Relaxed structures from a DFT study of an adlayer of NO on Rh(111)

They can include metastable forms and reference structures, such as a clean host or a free molecule. Learned potentials proposed many of the starting structures, and made any amorphous part.

A slab (N13O13Rh64), relaxed in rev-vdW-DF2 with the first 32 atoms held:
90
Lattice="10.7803 0 0 -5.3901 9.336 0 0 0 22.5" pbc="T T F"
Rh 0 1.556 6
Rh 2.695 1.556 6
Rh 5.39 1.556 6
Rh 8.085 1.556 6
Rh -1.347 3.89 6
Rh 1.347 3.89 6
Rh 4.043 3.89 6
Rh 6.738 3.89 6
Rh -2.695 6.224 6
Rh 0 6.224 6
Rh 2.695 6.224 6
Rh 5.39 6.224 6
Rh -4.043 8.558 6
Rh -1.348 8.558 6
Rh 1.348 8.558 6
Rh 4.043 8.558 6
Rh 1.347 0.778 8.2
Rh 4.043 0.778 8.2
Rh 6.738 0.778 8.2
Rh 9.433 0.778 8.2
Rh 0 3.112 8.2
Rh 2.695 3.112 8.2
Rh 5.39 3.112 8.2
Rh 8.085 3.112 8.2
Rh -1.347 5.446 8.2
Rh 1.347 5.446 8.2
Rh 4.043 5.446 8.2
Rh 6.738 5.446 8.2
Rh -2.695 7.78 8.2
Rh 0 7.78 8.2
Rh 2.695 7.78 8.2
Rh 5.39 7.78 8.2
Rh 2.698 0.006 10.35
Rh -1.343 2.334 10.378
Rh 1.355 2.336 10.38
Rh 4.042 2.333 10.38
Rh 6.741 2.332 10.38
Rh -2.692 4.681 10.368
Rh 0.01 4.669 10.382
Rh 2.702 4.664 10.396
Rh 5.391 4.669 10.38
Rh -1.338 6.996 10.351
Rh 1.352 6.993 10.382
Rh 4.045 6.995 10.38
Rh 6.734 6.997 10.35
Rh -5.375 9.327 10.366
Rh -0.01 9.326 10.368
Rh 2.698 9.332 10.378
Rh -0.012 1.522 12.646
Rh 5.395 1.523 12.641
Rh -1.384 3.9 12.645
Rh 6.769 3.902 12.641
Rh -2.7 6.253 12.65
Rh -4.022 8.546 12.648
Rh -1.374 8.548 12.65
Rh 1.321 8.584 12.645
Rh 4.066 8.585 12.646
Rh 2.692 1.562 12.687
Rh 1.314 3.875 12.73
Rh 4.068 3.875 12.735
Rh -0.001 6.224 12.689
Rh 5.383 6.224 12.687
Rh 2.691 6.261 12.73
Rh 8.083 1.557 12.772
N 6.624 0.718 14.043
N 9.539 0.717 14.047
N 1.216 2.25 14.037
N 4.166 2.248 14.034
N 8.08 3.24 14.043
N -0.148 4.606 14.037
N 5.527 4.604 14.034
N -4.029 7.016 14.002
N -1.374 7.018 14.002
N 1.327 7.161 14.037
N 4.05 7.158 14.037
N -2.701 9.317 14.002
N 2.689 4.672 14.059
O 6.592 0.699 15.237
O 9.577 0.695 15.241
O 1.208 2.242 15.229
O 4.171 2.235 15.227
O 8.08 3.277 15.237
O -0.164 4.609 15.23
O 5.54 4.606 15.227
O -4.044 7.013 15.195
O -1.366 7.013 15.196
O 1.317 7.174 15.23
O 4.053 7.169 15.229
O -2.705 9.332 15.195
O 2.684 4.675 15.253

A slab (N13O13Rh64), relaxed in rev-vdW-DF2 with the first 32 atoms held:
90
Lattice="10.7803 0 0 -5.3901 9.336 0 0 0 22.5" pbc="T T F"
Rh 0 1.556 6
Rh 2.695 1.556 6
Rh 5.39 1.556 6
Rh 8.085 1.556 6
Rh -1.347 3.89 6
Rh 1.347 3.89 6
Rh 4.043 3.89 6
Rh 6.738 3.89 6
Rh -2.695 6.224 6
Rh 0 6.224 6
Rh 2.695 6.224 6
Rh 5.39 6.224 6
Rh -4.043 8.558 6
Rh -1.348 8.558 6
Rh 1.348 8.558 6
Rh 4.043 8.558 6
Rh 1.347 0.778 8.2
Rh 4.043 0.778 8.2
Rh 6.738 0.778 8.2
Rh 9.433 0.778 8.2
Rh 0 3.112 8.2
Rh 2.695 3.112 8.2
Rh 5.39 3.112 8.2
Rh 8.085 3.112 8.2
Rh -1.347 5.446 8.2
Rh 1.347 5.446 8.2
Rh 4.043 5.446 8.2
Rh 6.738 5.446 8.2
Rh -2.695 7.78 8.2
Rh 0 7.78 8.2
Rh 2.695 7.78 8.2
Rh 5.39 7.78 8.2
Rh 2.694 0.001 10.328
Rh -1.346 2.333 10.386
Rh 1.353 2.334 10.373
Rh 4.042 2.334 10.374
Rh 6.741 2.333 10.386
Rh -2.692 4.665 10.386
Rh 0.007 4.67 10.378
Rh 2.698 4.676 10.373
Rh 5.388 4.669 10.38
Rh -4.043 7.003 10.374
Rh -1.344 7.003 10.371
Rh 1.357 6.996 10.374
Rh 4.037 6.995 10.373
Rh -5.388 9.332 10.373
Rh 0.001 9.332 10.371
Rh 2.696 9.329 10.378
Rh 1.372 3.877 12.633
Rh 4.012 3.877 12.631
Rh -0.001 6.257 12.635
Rh 5.386 6.257 12.631
Rh 1.318 8.542 12.635
Rh 4.066 8.543 12.633
Rh 2.695 1.526 12.667
Rh 8.082 1.54 12.736
Rh 0.004 1.554 12.702
Rh 5.381 1.553 12.702
Rh -1.335 3.901 12.736
Rh 6.721 3.9 12.74
Rh -2.698 6.234 12.702
Rh 2.692 6.225 12.732
Rh -4.017 8.574 12.667
Rh -1.377 8.574 12.668
N 6.726 0.622 14.036
N 9.444 0.619 14.037
N 1.368 0.767 14.025
N 4.022 0.765 14.025
N 0.143 3.183 14.036
N 5.244 3.184 14.036
N 2.692 4.543 14.024
N -1.219 5.535 14.037
N 6.601 5.536 14.036
N 1.231 7.069 14.028
N 4.149 7.068 14.024
N -2.697 7.804 14.025
N 8.084 3.113 14.076
O 6.724 0.605 15.229
O 9.454 0.602 15.229
O 1.36 0.773 15.219
O 4.036 0.77 15.22
O 0.163 3.183 15.229
O 5.225 3.187 15.228
O 2.691 4.519 15.218
O -1.205 5.545 15.229
O 6.59 5.551 15.228
O 1.207 7.083 15.222
O 4.169 7.08 15.218
O -2.695 7.79 15.22
O 8.089 3.11 15.269

A slab (N14O14Rh64), relaxed in rev-vdW-DF2 with the first 32 atoms held:
92
Lattice="10.7803 0 0 -5.3901 9.336 0 0 0 22.5" pbc="T T F"
Rh 0 1.556 6
Rh 2.695 1.556 6
Rh 5.39 1.556 6
Rh 8.085 1.556 6
Rh -1.347 3.89 6
Rh 1.347 3.89 6
Rh 4.043 3.89 6
Rh 6.738 3.89 6
Rh -2.695 6.224 6
Rh 0 6.224 6
Rh 2.695 6.224 6
Rh 5.39 6.224 6
Rh -4.043 8.558 6
Rh -1.348 8.558 6
Rh 1.348 8.558 6
Rh 4.043 8.558 6
Rh 1.347 0.778 8.2
Rh 4.043 0.778 8.2
Rh 6.738 0.778 8.2
Rh 9.433 0.778 8.2
Rh 0 3.112 8.2
Rh 2.695 3.112 8.2
Rh 5.39 3.112 8.2
Rh 8.085 3.112 8.2
Rh -1.347 5.446 8.2
Rh 1.347 5.446 8.2
Rh 4.043 5.446 8.2
Rh 6.738 5.446 8.2
Rh -2.695 7.78 8.2
Rh 0 7.78 8.2
Rh 2.695 7.78 8.2
Rh 5.39 7.78 8.2
Rh 2.694 0 10.378
Rh -1.348 2.334 10.378
Rh 1.352 2.334 10.377
Rh 4.053 2.337 10.377
Rh 6.734 2.337 10.376
Rh 0.003 4.665 10.376
Rh 2.704 4.671 10.375
Rh 5.393 4.666 10.356
Rh 8.081 4.669 10.376
Rh -1.343 7.005 10.363
Rh 1.342 7.005 10.36
Rh 4.044 6.993 10.375
Rh 6.74 6.992 10.377
Rh -5.388 9.332 10.377
Rh 0 9.33 10.363
Rh 2.7 9.335 10.376
Rh 5.387 1.529 12.649
Rh 4.072 3.914 12.624
Rh 6.697 3.913 12.623
Rh -2.673 6.24 12.649
Rh 2.663 6.242 12.649
Rh 5.384 6.186 12.624
Rh -0.006 1.559 12.715
Rh 2.698 1.583 12.7
Rh 8.073 1.579 12.699
Rh -1.374 3.889 12.699
Rh 1.367 3.894 12.696
Rh -0.006 6.208 12.714
Rh -4.064 8.542 12.701
Rh 4.049 8.539 12.696
Rh -1.37 8.571 12.714
Rh 1.358 8.572 12.714
N 1.359 0.771 14.04
N 4.082 0.85 14.028
N 9.414 0.77 14.04
N 6.692 0.851 14.029
N -0.002 3.133 14.04
N 2.867 3.213 14.027
N 7.905 3.216 14.026
N 5.384 4.671 14.009
N -1.434 5.449 14.029
N 1.426 5.45 14.029
N 5.388 7.581 14.027
N -2.738 7.71 14.028
N 2.73 7.71 14.029
N -0.003 7.782 14.033
O 1.36 0.771 15.233
O 9.421 0.77 15.233
O 4.08 0.851 15.221
O 6.7 0.853 15.222
O 0.001 3.126 15.233
O 2.88 3.218 15.218
O 7.896 3.221 15.218
O 5.382 4.672 15.204
O -1.431 5.441 15.222
O 1.43 5.441 15.222
O 5.391 7.567 15.218
O -2.739 7.711 15.221
O 2.74 7.712 15.222
O 0.001 7.78 15.228

A slab (N14O14Rh64), relaxed in rev-vdW-DF2 with the first 32 atoms held:
92
Lattice="10.7803 0 0 -5.3901 9.336 0 0 0 22.5" pbc="T T F"
Rh 0 1.556 6
Rh 2.695 1.556 6
Rh 5.39 1.556 6
Rh 8.085 1.556 6
Rh -1.347 3.89 6
Rh 1.347 3.89 6
Rh 4.043 3.89 6
Rh 6.738 3.89 6
Rh -2.695 6.224 6
Rh 0 6.224 6
Rh 2.695 6.224 6
Rh 5.39 6.224 6
Rh -4.043 8.558 6
Rh -1.348 8.558 6
Rh 1.348 8.558 6
Rh 4.043 8.558 6
Rh 1.347 0.778 8.2
Rh 4.043 0.778 8.2
Rh 6.738 0.778 8.2
Rh 9.433 0.778 8.2
Rh 0 3.112 8.2
Rh 2.695 3.112 8.2
Rh 5.39 3.112 8.2
Rh 8.085 3.112 8.2
Rh -1.347 5.446 8.2
Rh 1.347 5.446 8.2
Rh 4.043 5.446 8.2
Rh 6.738 5.446 8.2
Rh -2.695 7.78 8.2
Rh 0 7.78 8.2
Rh 2.695 7.78 8.2
Rh 5.39 7.78 8.2
Rh 0.004 0.01 10.371
Rh 2.703 0.001 10.373
Rh 1.357 2.336 10.363
Rh 4.046 2.332 10.386
Rh 6.743 2.333 10.385
Rh 9.43 2.336 10.361
Rh 0.005 4.665 10.379
Rh 2.699 4.658 10.363
Rh 5.393 4.661 10.374
Rh 8.087 4.659 10.363
Rh -4.028 6.993 10.373
Rh -1.338 7.005 10.363
Rh 1.345 7.003 10.361
Rh 4.036 6.993 10.372
Rh 0.004 9.332 10.385
Rh 2.696 9.335 10.374
Rh 5.388 6.269 12.644
Rh -4.083 8.537 12.643
Rh 4.074 8.54 12.641
Rh 2.675 1.527 12.695
Rh 8.089 1.527 12.694
Rh -0.008 1.579 12.651
Rh 5.385 1.559 12.722
Rh -1.369 3.882 12.712
Rh 1.36 3.883 12.713
Rh 4.058 3.921 12.696
Rh 6.712 3.921 12.69
Rh -2.679 6.214 12.654
Rh -0.004 6.246 12.712
Rh 2.671 6.219 12.652
Rh -1.388 8.564 12.69
Rh 1.375 8.568 12.694
N 1.295 2.272 14.025
N 4.015 2.35 14.035
N 9.468 2.269 14.026
N 6.749 2.351 14.039
N -2.738 4.742 14.027
N -0.008 4.672 14.029
N 2.723 4.744 14.026
N 5.381 4.866 14.037
N -1.433 7.002 14.027
N 1.421 7.003 14.026
N 5.384 7.784 14.024
N -2.87 9.245 14.036
N 2.857 9.242 14.037
N -0.009 9.318 14.039
O 1.299 2.264 15.218
O 4.014 2.35 15.229
O 6.742 2.349 15.231
O 9.457 2.264 15.219
O -0.012 4.674 15.223
O 2.731 4.744 15.219
O 8.028 4.739 15.22
O 5.379 4.874 15.228
O -1.438 7.015 15.22
O 1.42 7.016 15.219
O 5.386 7.783 15.219
O -2.879 9.242 15.228
O 2.861 9.24 15.228
O -0.012 9.324 15.231

A slab (N14O14Rh64), relaxed in rev-vdW-DF2 with the first 32 atoms held:
92
Lattice="10.7803 0 0 -5.3901 9.336 0 0 0 22.5" pbc="T T F"
Rh 0 1.556 6
Rh 2.695 1.556 6
Rh 5.39 1.556 6
Rh 8.085 1.556 6
Rh -1.347 3.89 6
Rh 1.347 3.89 6
Rh 4.043 3.89 6
Rh 6.738 3.89 6
Rh -2.695 6.224 6
Rh 0 6.224 6
Rh 2.695 6.224 6
Rh 5.39 6.224 6
Rh -4.043 8.558 6
Rh -1.348 8.558 6
Rh 1.348 8.558 6
Rh 4.043 8.558 6
Rh 1.347 0.778 8.2
Rh 4.043 0.778 8.2
Rh 6.738 0.778 8.2
Rh 9.433 0.778 8.2
Rh 0 3.112 8.2
Rh 2.695 3.112 8.2
Rh 5.39 3.112 8.2
Rh 8.085 3.112 8.2
Rh -1.347 5.446 8.2
Rh 1.347 5.446 8.2
Rh 4.043 5.446 8.2
Rh 6.738 5.446 8.2
Rh -2.695 7.78 8.2
Rh 0 7.78 8.2
Rh 2.695 7.78 8.2
Rh 5.39 7.78 8.2
Rh -0.003 0.003 10.376
Rh 2.695 0.001 10.378
Rh 5.396 0.001 10.378
Rh 8.096 0.003 10.377
Rh -1.344 2.333 10.356
Rh 1.344 2.336 10.376
Rh 4.046 2.331 10.376
Rh 6.747 2.337 10.375
Rh 0.003 4.658 10.377
Rh 2.7 4.671 10.363
Rh 5.385 4.671 10.361
Rh 8.088 4.659 10.375
Rh -4.037 7.001 10.376
Rh -1.345 6.998 10.378
Rh 1.348 7.003 10.379
Rh 4.043 6.997 10.363
Rh -0.038 1.58 12.624
Rh 8.118 1.582 12.626
Rh -1.351 3.853 12.625
Rh 2.672 1.556 12.7
Rh 5.413 1.561 12.698
Rh 1.372 3.907 12.651
Rh 4.039 3.875 12.716
Rh 6.709 3.909 12.65
Rh -2.686 6.206 12.697
Rh -0.018 6.209 12.701
Rh 2.675 6.238 12.716
Rh 5.403 6.239 12.717
Rh 4.043 8.532 12.651
Rh -4.052 8.582 12.7
Rh -1.351 8.562 12.717
Rh 1.353 8.586 12.702
N 4.043 0.8 14.041
N 1.171 0.883 14.027
N 6.912 0.88 14.028
N -1.35 2.339 14.01
N 2.61 3.116 14.031
N 5.471 3.117 14.03
N -1.347 5.248 14.027
N 1.307 5.377 14.029
N 4.042 5.449 14.035
N 6.776 5.377 14.03
N -2.712 7.773 14.041
N 0.015 7.774 14.041
N 2.737 7.854 14.029
N 5.347 7.855 14.03
O 4.047 0.793 15.234
O 1.162 0.888 15.218
O 6.927 0.886 15.22
O -1.351 2.339 15.205
O 2.614 3.107 15.223
O 5.476 3.108 15.223
O -1.344 5.234 15.219
O 1.305 5.379 15.222
O 4.046 5.447 15.23
O 6.787 5.379 15.222
O -2.704 7.773 15.234
O 0.016 7.774 15.234
O 2.735 7.855 15.222
O 5.356 7.858 15.223

A slab (N14O14Rh64), relaxed in rev-vdW-DF2 with the first 32 atoms held:
92
Lattice="10.7803 0 0 -5.3901 9.336 0 0 0 22.5" pbc="T T F"
Rh 0 1.556 6
Rh 2.695 1.556 6
Rh 5.39 1.556 6
Rh 8.085 1.556 6
Rh -1.347 3.89 6
Rh 1.347 3.89 6
Rh 4.043 3.89 6
Rh 6.738 3.89 6
Rh -2.695 6.224 6
Rh 0 6.224 6
Rh 2.695 6.224 6
Rh 5.39 6.224 6
Rh -4.043 8.558 6
Rh -1.348 8.558 6
Rh 1.348 8.558 6
Rh 4.043 8.558 6
Rh 1.347 0.778 8.2
Rh 4.043 0.778 8.2
Rh 6.738 0.778 8.2
Rh 9.433 0.778 8.2
Rh 0 3.112 8.2
Rh 2.695 3.112 8.2
Rh 5.39 3.112 8.2
Rh 8.085 3.112 8.2
Rh -1.347 5.446 8.2
Rh 1.347 5.446 8.2
Rh 4.043 5.446 8.2
Rh 6.738 5.446 8.2
Rh -2.695 7.78 8.2
Rh 0 7.78 8.2
Rh 2.695 7.78 8.2
Rh 5.39 7.78 8.2
Rh 5.399 0.003 10.363
Rh 8.082 0.002 10.361
Rh -1.347 2.333 10.374
Rh 1.352 2.344 10.372
Rh 4.05 2.335 10.374
Rh 6.741 2.33 10.385
Rh -2.69 4.667 10.385
Rh -0.003 4.67 10.361
Rh 2.705 4.67 10.363
Rh 5.393 4.666 10.386
Rh -4.04 6.995 10.374
Rh -1.346 6.993 10.363
Rh 1.352 6.999 10.379
Rh 4.046 6.993 10.363
Rh -2.681 9.328 10.373
Rh 5.383 9.327 10.372
Rh 0.03 1.538 12.639
Rh 2.654 1.536 12.644
Rh -4.046 8.603 12.644
Rh 5.349 1.563 12.691
Rh 8.112 1.567 12.694
Rh -1.343 3.862 12.694
Rh 1.339 3.913 12.652
Rh 4.023 3.861 12.696
Rh 6.732 3.893 12.722
Rh -0.022 6.216 12.712
Rh 2.707 6.217 12.714
Rh -2.721 6.256 12.691
Rh 5.405 6.256 12.696
Rh -1.333 8.549 12.654
Rh 1.343 8.581 12.712
Rh 4.018 8.554 12.652
N 5.304 0.001 14.027
N 8.158 0.002 14.026
N 1.34 0.782 14.023
N -1.187 2.241 14.036
N 3.867 2.243 14.037
N 6.728 2.316 14.039
N 0.035 4.604 14.026
N 2.642 4.606 14.025
N -2.684 4.685 14.039
N 5.362 4.684 14.036
N 1.339 7.007 14.029
N -1.391 7.077 14.027
N 4.07 7.079 14.025
N -4.052 7.2 14.037
O 5.3 0.014 15.22
O 8.157 0.015 15.219
O 1.341 0.781 15.219
O -1.182 2.239 15.227
O 3.858 2.241 15.228
O 6.726 2.323 15.232
O 0.024 4.598 15.219
O 2.646 4.599 15.219
O -2.691 4.684 15.232
O 5.362 4.684 15.229
O 1.335 7.009 15.223
O -1.405 7.073 15.22
O 4.078 7.079 15.219
O -4.054 7.208 15.228

A slab (N16O16Rh64), relaxed in rev-vdW-DF2 with the first 32 atoms held:
96
Lattice="10.7803 0 0 -5.3901 9.336 0 0 0 22.5" pbc="T T F"
Rh 0 1.556 6
Rh 2.695 1.556 6
Rh 5.39 1.556 6
Rh 8.085 1.556 6
Rh -1.347 3.89 6
Rh 1.347 3.89 6
Rh 4.043 3.89 6
Rh 6.738 3.89 6
Rh -2.695 6.224 6
Rh 0 6.224 6
Rh 2.695 6.224 6
Rh 5.39 6.224 6
Rh -4.043 8.558 6
Rh -1.348 8.558 6
Rh 1.348 8.558 6
Rh 4.043 8.558 6
Rh 1.347 0.778 8.2
Rh 4.043 0.778 8.2
Rh 6.738 0.778 8.2
Rh 9.433 0.778 8.2
Rh 0 3.112 8.2
Rh 2.695 3.112 8.2
Rh 5.39 3.112 8.2
Rh 8.085 3.112 8.2
Rh -1.347 5.446 8.2
Rh 1.347 5.446 8.2
Rh 4.043 5.446 8.2
Rh 6.738 5.446 8.2
Rh -2.695 7.78 8.2
Rh 0 7.78 8.2
Rh 2.695 7.78 8.2
Rh 5.39 7.78 8.2
Rh 0 -0.001 10.37
Rh 2.695 -0.001 10.37
Rh 5.39 -0.001 10.37
Rh 8.085 -0.001 10.37
Rh -1.348 2.333 10.37
Rh 1.347 2.333 10.37
Rh 4.042 2.333 10.37
Rh 6.737 2.333 10.37
Rh -2.695 4.667 10.37
Rh 0 4.667 10.37
Rh 2.695 4.667 10.37
Rh 5.39 4.667 10.37
Rh -4.043 7.001 10.37
Rh -1.348 7.001 10.37
Rh 1.347 7.001 10.37
Rh 4.042 7.001 10.37
Rh -0.007 1.559 12.686
Rh 2.688 1.559 12.685
Rh 5.383 1.559 12.686
Rh 8.078 1.559 12.686
Rh -1.355 3.893 12.686
Rh 1.34 3.893 12.686
Rh 4.036 3.893 12.686
Rh 6.731 3.893 12.686
Rh -2.702 6.227 12.686
Rh -0.007 6.227 12.686
Rh 2.688 6.227 12.686
Rh 5.383 6.227 12.686
Rh -4.05 8.561 12.686
Rh -1.354 8.561 12.686
Rh 1.341 8.561 12.686
Rh 4.036 8.561 12.686
N 1.341 0.78 14.02
N 4.036 0.781 14.02
N 6.731 0.78 14.021
N 9.427 0.781 14.021
N -0.006 3.115 14.021
N 2.689 3.115 14.02
N 5.384 3.114 14.021
N 8.079 3.115 14.021
N -1.354 5.449 14.021
N 1.341 5.449 14.021
N 4.036 5.448 14.021
N 6.731 5.449 14.021
N -2.701 7.783 14.021
N -0.006 7.782 14.021
N 2.689 7.782 14.021
N 5.384 7.783 14.021
O 1.344 0.779 15.213
O 4.038 0.78 15.213
O 6.734 0.779 15.213
O 9.429 0.78 15.213
O -0.004 3.113 15.213
O 2.691 3.113 15.213
O 5.386 3.113 15.213
O 8.081 3.113 15.213
O -1.352 5.448 15.214
O 1.344 5.448 15.213
O 4.038 5.447 15.213
O 6.733 5.448 15.213
O -2.699 7.781 15.213
O -0.004 7.781 15.213
O 2.691 7.781 15.213
O 5.386 7.781 15.213

A slab (N16O16Rh64), relaxed in rev-vdW-DF2 with the first 32 atoms held:
96
Lattice="10.7803 0 0 -5.3901 9.336 0 0 0 22.5" pbc="T T F"
Rh 0 1.556 6
Rh 2.695 1.556 6
Rh 5.39 1.556 6
Rh 8.085 1.556 6
Rh -1.347 3.89 6
Rh 1.347 3.89 6
Rh 4.043 3.89 6
Rh 6.738 3.89 6
Rh -2.695 6.224 6
Rh 0 6.224 6
Rh 2.695 6.224 6
Rh 5.39 6.224 6
Rh -4.043 8.558 6
Rh -1.348 8.558 6
Rh 1.348 8.558 6
Rh 4.043 8.558 6
Rh 1.347 0.778 8.2
Rh 4.043 0.778 8.2
Rh 6.738 0.778 8.2
Rh 9.433 0.778 8.2
Rh 0 3.112 8.2
Rh 2.695 3.112 8.2
Rh 5.39 3.112 8.2
Rh 8.085 3.112 8.2
Rh -1.347 5.446 8.2
Rh 1.347 5.446 8.2
Rh 4.043 5.446 8.2
Rh 6.738 5.446 8.2
Rh -2.695 7.78 8.2
Rh 0 7.78 8.2
Rh 2.695 7.78 8.2
Rh 5.39 7.78 8.2
Rh 1.347 2.331 10.371
Rh 4.042 2.331 10.37
Rh 6.737 2.331 10.37
Rh 9.432 2.331 10.371
Rh -0.001 4.665 10.37
Rh 2.694 4.665 10.37
Rh 5.389 4.665 10.37
Rh 8.084 4.665 10.37
Rh -1.348 6.999 10.37
Rh 1.347 6.999 10.37
Rh 4.042 6.999 10.37
Rh 6.737 6.999 10.37
Rh -2.696 9.333 10.37
Rh -0.001 9.333 10.37
Rh 2.694 9.333 10.37
Rh 5.389 9.333 10.37
Rh -0.001 1.556 12.69
Rh 2.694 1.556 12.69
Rh 5.389 1.556 12.69
Rh 8.085 1.556 12.69
Rh -1.348 3.89 12.69
Rh 1.347 3.89 12.69
Rh 4.042 3.89 12.69
Rh 6.737 3.89 12.69
Rh -2.696 6.224 12.69
Rh -0.001 6.224 12.69
Rh 2.694 6.224 12.69
Rh 5.389 6.224 12.69
Rh -4.043 8.558 12.69
Rh -1.348 8.558 12.69
Rh 1.347 8.557 12.69
Rh 4.042 8.558 12.69
N 0.001 0.001 14.027
N 2.696 0.001 14.028
N 5.391 0 14.028
N 8.086 0 14.028
N -1.346 2.334 14.027
N 1.348 2.335 14.027
N 4.044 2.335 14.028
N 6.739 2.335 14.028
N -2.694 4.668 14.028
N 0.001 4.668 14.027
N 2.696 4.668 14.028
N 5.391 4.668 14.028
N -4.042 7.003 14.027
N -1.347 7.002 14.027
N 1.349 7.002 14.028
N 4.044 7.003 14.027
O 0.002 0.001 15.22
O 2.697 0.002 15.22
O 5.392 0.002 15.22
O 8.087 0.001 15.22
O -1.346 2.336 15.22
O 1.35 2.336 15.219
O 4.045 2.336 15.22
O 6.739 2.336 15.22
O -2.693 4.67 15.22
O 0.002 4.67 15.22
O 2.697 4.669 15.22
O 5.392 4.67 15.22
O -4.041 7.003 15.22
O -1.345 7.004 15.22
O 1.349 7.003 15.22
O 4.045 7.003 15.22
